Relaxed surfaces of SnZr3O8 (P2)

Miller indices refer to the conventional cell with roughly a = 4.9 Å, b = 5.7 Å, c = 5.3 Å, beta = 90.3°. A slab's termination, or an adsorbate's site, needn't be the most stable one. Unless it was free, the lattice is the bulk crystal's, which may come from another functional.

A (001) slab (32 O, 4 Sn and 12 Zr atoms), relaxed in r2SCAN with the first 16 atoms held:
48
Lattice="4.9569 5.7038 0 -4.9569 5.7038 0 0 0 24.7208" pbc="T T F"
Sn 0 1.006 9.814
Zr -2.478 3.905 9.814
Zr 2.478 3.905 9.814
Sn 0 6.71 9.814
O 1.304 2.278 10.72
O 1.304 7.982 10.72
O -3.846 5.146 10.754
O 1.111 5.146 10.754
O -1.421 3.443 11.525
O -1.141 6.303 11.475
O 3.816 6.303 11.475
O -1.421 9.146 11.525
Zr -0.039 4.618 12.425
Zr -2.518 7.463 12.425
Zr 2.439 7.463 12.425
Zr -0.039 10.322 12.425
O -1.303 6.152 6.343
O 3.654 6.153 6.344
O -1.106 3.301 6.353
O -1.102 9.004 6.351
Zr -0.147 4.768 7.193
Zr -2.263 7.615 7.238
Zr 2.695 7.613 7.238
Zr -0.146 10.47 7.194
O 1.505 3.615 7.983
O -3.887 6.477 8.041
O 1.067 6.478 8.04
O 1.504 9.322 7.985
O -1.35 2.238 8.992
O -1.061 5.095 8.962
O 3.897 5.094 8.963
O -1.352 7.941 8.992
O -3.942 6.33 13.235
O 1.017 6.329 13.237
O 1.388 3.472 13.3
O 1.387 9.175 13.301
O -1.092 4.992 14.233
O 3.866 4.991 14.239
O -1.482 2.085 14.276
O -1.483 7.789 14.275
Sn 0.045 0.888 14.985
Sn 0.043 6.593 14.984
Zr -2.767 3.73 15.11
Zr 2.188 3.731 15.11
O 0.956 2.393 15.877
O 1.236 5.25 15.863
O -3.713 5.252 15.863
O 0.955 8.097 15.875

A (001) slab (32 O, 4 Sn and 12 Zr atoms), relaxed in r2SCAN with the first 16 atoms held:
48
Lattice="4.9569 5.7038 0 -4.9569 5.7038 0 0 0 24.7208" pbc="T T F"
O 0.956 2.393 6.343
O 0.955 8.097 6.345
O 1.236 5.25 6.357
O -3.713 5.252 6.358
Zr -2.767 3.73 7.111
Zr 2.188 3.731 7.11
Sn 0.045 0.888 7.236
Sn 0.043 6.593 7.236
O -1.482 2.085 7.944
O -1.483 7.789 7.945
O -1.092 4.992 7.988
O 3.866 4.991 7.982
O 1.388 3.472 8.92
O 1.387 9.175 8.92
O -3.942 6.33 8.986
O 1.017 6.329 8.984
Zr -0.098 4.6 9.771
Zr -2.461 7.444 9.788
Zr 2.496 7.445 9.788
Zr -0.099 10.304 9.769
O -1.428 3.392 10.681
O -1.132 6.248 10.731
O 3.824 6.247 10.731
O -1.428 9.096 10.68
O 1.305 2.192 11.514
O -3.851 5.051 11.485
O 1.107 5.052 11.487
O 1.305 7.896 11.514
Sn 0.064 0.877 12.419
Zr -2.579 3.782 12.435
Zr 2.378 3.782 12.435
Sn 0.064 6.582 12.42
O -1.323 2.114 13.225
O -1.088 4.972 13.245
O 3.869 4.972 13.245
O -1.323 7.818 13.225
O 1.48 3.446 14.249
O -3.865 6.303 14.186
O 1.092 6.303 14.188
O 1.48 9.149 14.249
Zr -0.184 4.613 15.01
Zr -2.231 7.455 14.971
Zr 2.726 7.455 14.971
Zr -0.183 10.317 15.01
O -1.129 3.156 15.88
O -1.284 6.009 15.892
O 3.674 6.009 15.892
O -1.13 8.86 15.88

A (001) slab with H2O added as an adsorbate (2 H, 33 O, 4 Sn and 12 Zr atoms), relaxed in r2SCAN with the first 16 atoms held:
51
Lattice="4.9569 5.7038 0 -4.9569 5.7038 0 0 0 24.7208" pbc="T T F"
O -1.303 6.152 6.343
O 3.654 6.153 6.345
O -1.106 3.301 6.353
O -1.102 9.004 6.352
Zr -0.147 4.768 7.193
Zr -2.263 7.615 7.239
Zr 2.695 7.613 7.239
Zr -0.146 10.47 7.194
O 1.505 3.615 7.983
O -3.887 6.477 8.041
O 1.067 6.478 8.041
O 1.504 9.322 7.986
O -1.35 2.238 8.992
O -1.061 5.095 8.962
O 3.897 5.094 8.964
O -1.352 7.941 8.992
Sn 0.046 1.017 9.815
Zr -2.558 3.925 9.789
Zr 2.396 3.93 9.799
Sn 0.06 6.731 9.801
O 1.309 2.331 10.709
O -3.84 5.192 10.744
O 1.103 5.191 10.731
O 1.301 8.046 10.716
O -1.414 3.522 11.53
O -1.137 6.387 11.474
O 3.827 6.379 11.505
O -1.419 9.231 11.558
Zr -0.125 4.754 12.447
Zr -2.459 7.579 12.42
Zr 2.509 7.603 12.453
Zr -0.05 10.413 12.461
O -3.928 6.456 13.229
O 1.039 6.451 13.228
O 1.357 3.598 13.289
O 1.406 9.299 13.327
O -1.133 5.177 14.204
O -1.461 2.205 14.295
O 3.861 5.12 14.267
O -1.506 7.942 14.286
Sn 0.078 1.028 14.972
Zr 2.208 3.923 15.034
Sn 0.043 6.737 14.956
Zr -2.762 3.848 15.239
O 0.91 2.583 15.92
O -3.727 5.412 15.905
O 1.212 5.375 15.865
O 0.881 8.236 15.903
H -0.248 3.263 16.468
O -1.185 3.624 16.798
H -1.022 4.247 17.511

A (001) slab with H2O added as an adsorbate (2 H, 33 O, 4 Sn and 12 Zr atoms), relaxed in r2SCAN with the first 16 atoms held:
51
Lattice="4.9569 5.7038 0 -4.9569 5.7038 0 0 0 24.7208" pbc="T T F"
O 0.956 2.393 6.343
O 0.955 8.097 6.345
O 1.236 5.25 6.357
O -3.713 5.252 6.358
Zr -2.767 3.73 7.111
Zr 2.188 3.731 7.11
Sn 0.045 0.888 7.236
Sn 0.043 6.593 7.236
O -1.482 2.085 7.944
O -1.483 7.789 7.945
O -1.092 4.992 7.988
O 3.866 4.991 7.982
O 1.388 3.472 8.92
O 1.387 9.175 8.92
O -3.942 6.33 8.986
O 1.017 6.329 8.984
Zr -0.101 4.599 9.771
Zr 2.501 7.442 9.782
Zr -2.475 7.452 9.8
Zr -0.092 10.31 9.765
O -1.43 3.39 10.675
O -1.133 6.249 10.726
O 3.815 6.24 10.743
O -1.422 9.102 10.684
O 1.312 2.201 11.528
O -3.845 5.065 11.473
O 1.111 5.052 11.495
O 1.298 7.897 11.501
Sn 0.061 0.877 12.434
Zr -2.602 3.781 12.429
Zr 2.438 3.827 12.432
Sn 0.057 6.585 12.402
O -1.332 2.125 13.229
O -1.101 4.979 13.241
O -1.329 7.82 13.204
O 3.897 4.988 13.29
O -3.874 6.338 14.201
O 1.038 6.317 14.202
O 1.451 9.141 14.213
O 1.486 3.452 14.253
Zr -2.233 7.48 14.934
Zr -0.17 4.591 14.97
Zr 2.688 7.48 14.957
Zr -0.145 10.369 15.162
O -1.116 3.157 15.879
O -1.386 5.939 15.921
O 3.535 5.997 15.916
O -1.126 8.838 15.891
H -2.587 5.23 16.505
O -3.552 4.936 16.751
H -3.676 4.941 17.702

A (001) slab with H2O added as an adsorbate (2 H, 33 O, 4 Sn and 12 Zr atoms), relaxed in r2SCAN with the first 16 atoms held:
51
Lattice="4.9569 5.7038 0 -4.9569 5.7038 0 0 0 24.7208" pbc="T T F"
O 0.956 2.393 6.343
O 0.955 8.097 6.345
O 1.236 5.25 6.357
O -3.713 5.252 6.358
Zr -2.767 3.73 7.111
Zr 2.188 3.731 7.11
Sn 0.045 0.888 7.236
Sn 0.043 6.593 7.236
O -1.482 2.085 7.944
O -1.483 7.789 7.945
O -1.092 4.992 7.988
O 3.866 4.991 7.982
O 1.388 3.472 8.92
O 1.387 9.175 8.92
O -3.942 6.33 8.986
O 1.017 6.329 8.984
Zr -0.087 4.606 9.785
Zr -2.464 7.447 9.78
Zr 2.495 7.447 9.786
Zr -0.103 10.303 9.764
O -1.433 3.396 10.686
O -1.139 6.25 10.728
O 3.824 6.251 10.73
O -1.421 9.091 10.68
O 1.295 2.202 11.498
O -3.85 5.05 11.474
O 1.103 5.058 11.506
O 1.3 7.901 11.525
Sn 0.071 0.882 12.409
Zr -2.586 3.788 12.423
Zr 2.393 3.757 12.449
Sn 0.028 6.605 12.421
O -1.327 2.113 13.226
O -1.086 4.962 13.223
O 3.88 4.973 13.246
O -1.355 7.814 13.258
O -3.853 6.299 14.157
O 1.078 6.307 14.196
O 1.485 3.477 14.254
O 1.532 9.169 14.289
Zr 2.702 7.446 14.945
Zr -0.178 4.62 14.961
Zr -0.165 10.346 15.007
Zr -2.274 7.475 15.104
O -0.99 3.062 15.917
O -1.269 5.974 15.897
O 3.629 5.995 15.889
O -1.036 8.847 15.894
H 0.208 2.278 16.503
O 1.135 1.902 16.754
H 1.334 2.147 17.661

A (001) slab with H2O added as an adsorbate (2 H, 33 O, 4 Sn and 12 Zr atoms), relaxed in r2SCAN with the first 16 atoms held:
51
Lattice="4.9569 5.7038 0 -4.9569 5.7038 0 0 0 24.7208" pbc="T T F"
O -1.303 6.152 6.343
O 3.654 6.153 6.345
O -1.106 3.301 6.353
O -1.102 9.004 6.352
Zr -0.147 4.768 7.193
Zr -2.263 7.615 7.239
Zr 2.695 7.613 7.239
Zr -0.146 10.47 7.194
O 1.505 3.615 7.983
O -3.887 6.477 8.041
O 1.067 6.478 8.041
O 1.504 9.322 7.986
O -1.35 2.238 8.992
O -1.061 5.095 8.962
O 3.897 5.094 8.964
O -1.352 7.941 8.992
Sn 0.053 1.021 9.809
Zr -2.553 3.927 9.803
Zr 2.385 3.935 9.794
Sn 0.051 6.725 9.8
O 1.302 2.34 10.699
O -3.853 5.186 10.742
O 1.119 5.212 10.748
O 1.301 8.035 10.713
O -1.141 6.377 11.473
O 3.818 6.376 11.506
O -1.416 9.242 11.53
O -1.429 3.519 11.556
Zr -2.438 7.596 12.428
Zr 2.458 7.558 12.43
Zr -0.119 4.76 12.471
Zr -0.1 10.447 12.453
O -3.911 6.455 13.222
O 1.37 3.606 13.28
O 1.005 6.469 13.286
O 1.379 9.294 13.281
O -1.112 5.113 14.242
O -1.448 7.965 14.217
O -1.467 2.224 14.304
O 3.94 5.129 14.314
Sn 0.11 1.054 14.974
Zr -2.771 3.816 15.063
Zr 2.196 3.897 15.063
Sn -0.01 6.714 15.094
O 1.008 2.535 15.907
O 1.318 5.411 15.857
O -3.561 5.48 15.914
O 0.944 8.271 15.897
H -2.398 6.179 16.443
O -1.411 6.432 16.734
H -1.416 7.052 17.469

A (001) slab with H2O added as an adsorbate (2 H, 33 O, 4 Sn and 12 Zr atoms), relaxed in r2SCAN with the first 16 atoms held:
51
Lattice="4.9569 5.7038 0 -4.9569 5.7038 0 0 0 24.7208" pbc="T T F"
O -1.303 6.152 6.343
O 3.654 6.153 6.345
O -1.106 3.301 6.353
O -1.102 9.004 6.352
Zr -0.147 4.768 7.193
Zr -2.263 7.615 7.239
Zr 2.695 7.613 7.239
Zr -0.146 10.47 7.194
O 1.505 3.615 7.983
O -3.887 6.477 8.041
O 1.067 6.478 8.041
O 1.504 9.322 7.986
O -1.35 2.238 8.992
O -1.061 5.095 8.962
O 3.897 5.094 8.964
O -1.352 7.941 8.992
Sn 0.044 1.02 9.816
Zr -2.548 3.917 9.785
Zr 2.397 3.931 9.804
Sn 0.057 6.728 9.803
O 1.31 2.331 10.711
O -3.824 5.2 10.732
O 1.101 5.189 10.735
O 1.288 8.052 10.715
O -1.415 3.513 11.528
O -1.14 6.377 11.477
O 3.828 6.378 11.499
O -1.418 9.222 11.565
Zr -2.461 7.569 12.42
Zr -0.005 10.39 12.427
Zr -0.136 4.745 12.455
Zr 2.492 7.593 12.454
O 1.027 6.438 13.239
O -3.933 6.451 13.231
O 1.355 3.587 13.297
O 1.408 9.281 13.323
O 3.852 5.108 14.214
O -1.14 5.159 14.212
O -1.46 2.192 14.283
O -1.543 7.906 14.312
Sn 0.042 1.018 14.953
Zr 2.289 3.963 14.982
Sn 0.031 6.701 14.982
Zr -2.761 3.843 15.313
O 1.263 5.352 15.841
O -3.801 5.417 15.907
O 0.838 8.22 15.907
O 0.907 2.578 15.965
H 0.13 3.088 16.371
O -1.319 3.619 16.775
H -1.473 3.738 17.714

A (001) slab with NH3 added as an adsorbate (3 H, 1 N, 32 O, 4 Sn and 12 Zr atoms), relaxed in r2SCAN with the first 16 atoms held:
52
Lattice="4.9569 5.7038 0 -4.9569 5.7038 0 0 0 24.7208" pbc="T T F"
O 0.956 2.393 6.343
O 0.955 8.097 6.345
O 1.236 5.25 6.357
O -3.713 5.252 6.358
Zr -2.767 3.73 7.111
Zr 2.188 3.731 7.11
Sn 0.045 0.888 7.236
Sn 0.043 6.593 7.236
O -1.482 2.085 7.944
O -1.483 7.789 7.945
O -1.092 4.992 7.988
O 3.866 4.991 7.982
O 1.388 3.472 8.92
O 1.387 9.175 8.92
O -3.942 6.33 8.986
O 1.017 6.329 8.984
Zr -0.097 4.605 9.768
Zr -2.454 7.441 9.783
Zr 2.485 7.455 9.799
Zr -0.106 10.3 9.767
O -1.426 3.402 10.689
O -1.133 6.247 10.743
O 3.825 6.249 10.723
O -1.435 9.098 10.681
O 1.311 2.18 11.506
O -3.857 5.035 11.488
O 1.105 5.05 11.484
O 1.325 7.889 11.535
Sn 0.061 0.871 12.399
Zr -2.539 3.818 12.449
Zr 2.352 3.773 12.436
Sn 0.072 6.574 12.439
O -1.295 2.134 13.21
O -1.29 7.855 13.23
O -1.089 5.015 13.293
O 3.824 5.002 13.251
O 1.44 3.398 14.225
O -3.873 6.265 14.163
O 1.095 6.302 14.215
O 1.479 9.123 14.25
Zr -2.246 7.411 14.926
Zr 2.75 7.416 14.924
Zr -0.193 10.254 14.968
Zr -0.165 4.595 15.139
O -1.193 3.133 15.911
O -1.342 6.004 15.937
O 3.71 5.982 15.907
O -1.206 8.864 15.89
H 2.246 5.006 16.788
N 1.268 4.803 17.027
H 1.259 3.959 17.589
H 0.914 5.548 17.618

A (001) slab with NH3 added as an adsorbate (3 H, 1 N, 32 O, 4 Sn and 12 Zr atoms), relaxed in r2SCAN with the first 16 atoms held:
52
Lattice="4.9569 5.7038 0 -4.9569 5.7038 0 0 0 24.7208" pbc="T T F"
O 0.956 2.393 6.343
O 0.955 8.097 6.345
O 1.236 5.25 6.357
O -3.713 5.252 6.358
Zr -2.767 3.73 7.111
Zr 2.188 3.731 7.11
Sn 0.045 0.888 7.236
Sn 0.043 6.593 7.236
O -1.482 2.085 7.944
O -1.483 7.789 7.945
O -1.092 4.992 7.988
O 3.866 4.991 7.982
O 1.388 3.472 8.92
O 1.387 9.175 8.92
O -3.942 6.33 8.986
O 1.017 6.329 8.984
Zr -0.089 4.609 9.784
Zr -2.46 7.445 9.779
Zr 2.498 7.446 9.784
Zr -0.108 10.3 9.764
O -1.43 3.394 10.682
O -1.136 6.254 10.736
O 3.829 6.253 10.726
O -1.431 9.096 10.686
O 1.305 2.184 11.507
O -3.861 5.033 11.478
O 1.092 5.042 11.513
O 1.313 7.884 11.523
Sn 0.073 0.87 12.412
Zr -2.583 3.777 12.422
Sn 0.039 6.601 12.436
Zr 2.374 3.745 12.456
O -1.288 2.133 13.232
O -1.11 4.982 13.235
O 3.833 5.003 13.239
O -1.318 7.848 13.271
O -3.828 6.254 14.149
O 1.093 6.28 14.2
O 1.47 3.444 14.275
O 1.496 9.118 14.251
Zr 2.738 7.401 14.944
Zr -0.205 4.573 14.966
Zr -0.179 10.26 14.955
Zr -2.268 7.425 15.093
O -1.137 3.118 15.912
O -1.229 5.98 15.919
O 3.756 6.006 15.891
O -1.094 8.848 15.921
H 0.305 2.113 16.791
N 1.276 1.861 17.019
H -3.705 6.696 17.541
H 1.66 2.561 17.645

A (001) slab with NH3 added as an adsorbate (3 H, 1 N, 32 O, 4 Sn and 12 Zr atoms), relaxed in r2SCAN with the first 16 atoms held:
52
Lattice="4.9569 5.7038 0 -4.9569 5.7038 0 0 0 24.7208" pbc="T T F"
O -1.303 6.152 6.343
O 3.654 6.153 6.345
O -1.106 3.301 6.353
O -1.102 9.004 6.352
Zr -0.147 4.768 7.193
Zr -2.263 7.615 7.239
Zr 2.695 7.613 7.239
Zr -0.146 10.47 7.194
O 1.505 3.615 7.983
O -3.887 6.477 8.041
O 1.067 6.478 8.041
O 1.504 9.322 7.986
O -1.35 2.238 8.992
O -1.061 5.095 8.962
O 3.897 5.094 8.964
O -1.352 7.941 8.992
Sn 0.049 1.018 9.813
Zr -2.56 3.926 9.791
Zr 2.394 3.932 9.796
Sn 0.06 6.73 9.802
O 1.312 2.33 10.706
O -3.845 5.189 10.741
O 1.099 5.187 10.736
O 1.307 8.039 10.716
O -1.413 3.525 11.534
O -1.131 6.385 11.48
O 3.832 6.387 11.503
O -1.417 9.233 11.544
Zr -2.451 7.584 12.417
Zr -0.123 4.75 12.454
Zr 2.512 7.603 12.452
Zr -0.067 10.419 12.461
O -3.909 6.449 13.226
O 1.054 6.439 13.234
O 1.355 3.593 13.285
O 1.394 9.293 13.313
O -1.136 5.185 14.225
O 3.849 5.151 14.247
O -1.445 2.239 14.292
O -1.459 7.971 14.255
Sn 0.083 1.054 14.956
Zr 2.196 3.919 15.04
Sn 0.06 6.754 14.952
Zr -2.778 3.889 15.206
O 1.026 2.53 15.894
O -3.781 5.402 15.914
O 1.184 5.369 15.883
O 0.932 8.227 15.918
H -0.354 3.369 16.717
N -1.26 3.771 17.028
H -1.03 4.679 17.417
H -1.621 3.206 17.789

A (001) slab with NH3 added as an adsorbate (3 H, 1 N, 32 O, 4 Sn and 12 Zr atoms), relaxed in r2SCAN with the first 16 atoms held:
52
Lattice="4.9569 5.7038 0 -4.9569 5.7038 0 0 0 24.7208" pbc="T T F"
O -1.303 6.152 6.343
O 3.654 6.153 6.345
O -1.106 3.301 6.353
O -1.102 9.004 6.352
Zr -0.147 4.768 7.193
Zr -2.263 7.615 7.239
Zr 2.695 7.613 7.239
Zr -0.146 10.47 7.194
O 1.505 3.615 7.983
O -3.887 6.477 8.041
O 1.067 6.478 8.041
O 1.504 9.322 7.986
O -1.35 2.238 8.992
O -1.061 5.095 8.962
O 3.897 5.094 8.964
O -1.352 7.941 8.992
Sn 0.049 1.018 9.813
Zr -2.561 3.927 9.791
Zr 2.393 3.934 9.796
Sn 0.06 6.73 9.802
O 1.313 2.331 10.707
O -3.845 5.19 10.743
O 1.098 5.187 10.737
O 1.309 8.038 10.715
O -1.416 3.531 11.537
O -1.131 6.39 11.483
O 3.832 6.392 11.506
O -1.421 9.241 11.548
Zr -2.451 7.591 12.419
Zr -0.125 4.757 12.457
Zr 2.511 7.608 12.455
Zr -0.068 10.426 12.467
O 1.054 6.443 13.236
O -3.906 6.452 13.231
O 1.35 3.596 13.291
O 1.388 9.294 13.315
O -1.134 5.188 14.233
O -1.447 2.244 14.296
O 3.85 5.155 14.253
O -1.459 7.974 14.261
Sn 0.085 1.063 14.961
Zr 2.196 3.923 15.045
Sn 0.062 6.759 14.957
Zr -2.779 3.897 15.209
O 1.018 2.543 15.907
O -3.784 5.408 15.919
O 1.187 5.374 15.887
O 0.933 8.232 15.923
H -0.362 3.431 16.747
N -1.294 3.76 17.053
H -1.154 4.646 17.525
H -1.65 3.111 17.747

A (001) slab with NH3 added as an adsorbate (3 H, 1 N, 32 O, 4 Sn and 12 Zr atoms), relaxed in r2SCAN with the first 16 atoms held:
52
Lattice="4.9569 5.7038 0 -4.9569 5.7038 0 0 0 24.7208" pbc="T T F"
O -1.303 6.152 6.343
O 3.654 6.153 6.345
O -1.106 3.301 6.353
O -1.102 9.004 6.352
Zr -0.147 4.768 7.193
Zr -2.263 7.615 7.239
Zr 2.695 7.613 7.239
Zr -0.146 10.47 7.194
O 1.505 3.615 7.983
O -3.887 6.477 8.041
O 1.067 6.478 8.041
O 1.504 9.322 7.986
O -1.35 2.238 8.992
O -1.061 5.095 8.962
O 3.897 5.094 8.964
O -1.352 7.941 8.992
Sn 0.057 1.024 9.805
Zr -2.556 3.924 9.802
Zr 2.383 3.936 9.793
Sn 0.053 6.726 9.801
O 1.31 2.335 10.702
O -3.853 5.188 10.738
O 1.306 8.031 10.715
O 1.114 5.209 10.755
O -1.132 6.389 11.484
O 3.825 6.389 11.498
O -1.42 9.247 11.53
O -1.431 3.53 11.559
Zr -2.434 7.603 12.435
Zr 2.472 7.562 12.441
Zr -0.107 10.457 12.444
Zr -0.128 4.769 12.476
O -3.891 6.445 13.231
O 1.355 3.6 13.272
O 1.027 6.458 13.307
O 1.359 9.291 13.269
O -1.436 7.989 14.233
O -1.441 2.257 14.283
O -1.105 5.137 14.265
O 3.891 5.165 14.271
Sn 0.105 1.071 14.969
Zr -2.787 3.882 15.041
Zr 2.187 3.928 15.038
Sn 0.02 6.746 15.102
O 1.048 2.531 15.907
O -3.671 5.44 15.915
O 1.292 5.397 15.913
O 1.029 8.265 15.907
H -2.249 6.398 16.707
N -1.262 6.614 16.937
H -0.868 5.88 17.518
H -1.206 7.478 17.463

A (001) slab (32 O, 4 Sn and 12 Zr atoms), relaxed in r2SCAN with the first 16 atoms held:
48
Lattice="4.9569 5.7038 0 -4.9569 5.7038 0 0 0 24.7208" pbc="T T F"
O -1.303 6.152 6.343
O 3.654 6.153 6.345
O -1.106 3.301 6.353
O -1.102 9.004 6.352
Zr -0.147 4.768 7.193
Zr -2.263 7.615 7.239
Zr 2.695 7.613 7.239
Zr -0.146 10.47 7.194
O 1.505 3.615 7.983
O -3.887 6.477 8.041
O 1.067 6.478 8.041
O 1.504 9.322 7.986
O -1.35 2.238 8.992
O -1.061 5.095 8.962
O 3.897 5.094 8.964
O -1.352 7.941 8.992
Sn 0.055 1.022 9.807
Zr -2.563 3.931 9.795
Zr 2.393 3.931 9.795
Sn 0.054 6.726 9.806
O 1.309 2.334 10.711
O -3.853 5.189 10.74
O 1.103 5.189 10.739
O 1.308 8.037 10.711
O -1.422 3.532 11.545
O -1.136 6.385 11.489
O 3.821 6.384 11.49
O -1.42 9.237 11.543
Zr -2.45 7.593 12.436
Zr 2.506 7.592 12.436
Zr -0.107 4.748 12.463
Zr -0.106 10.452 12.463
O -3.921 6.463 13.224
O 1.035 6.463 13.225
O 1.372 3.604 13.299
O 1.371 9.307 13.3
O -1.456 2.247 14.279
O -1.105 5.156 14.255
O 3.852 5.156 14.255
O -1.455 7.951 14.278
Sn 0.076 1.049 14.976
Sn 0.075 6.753 14.976
Zr -2.784 3.885 15.101
Zr 2.174 3.886 15.101
O 0.975 2.538 15.894
O -3.727 5.397 15.872
O 1.23 5.397 15.872
O 0.975 8.241 15.895
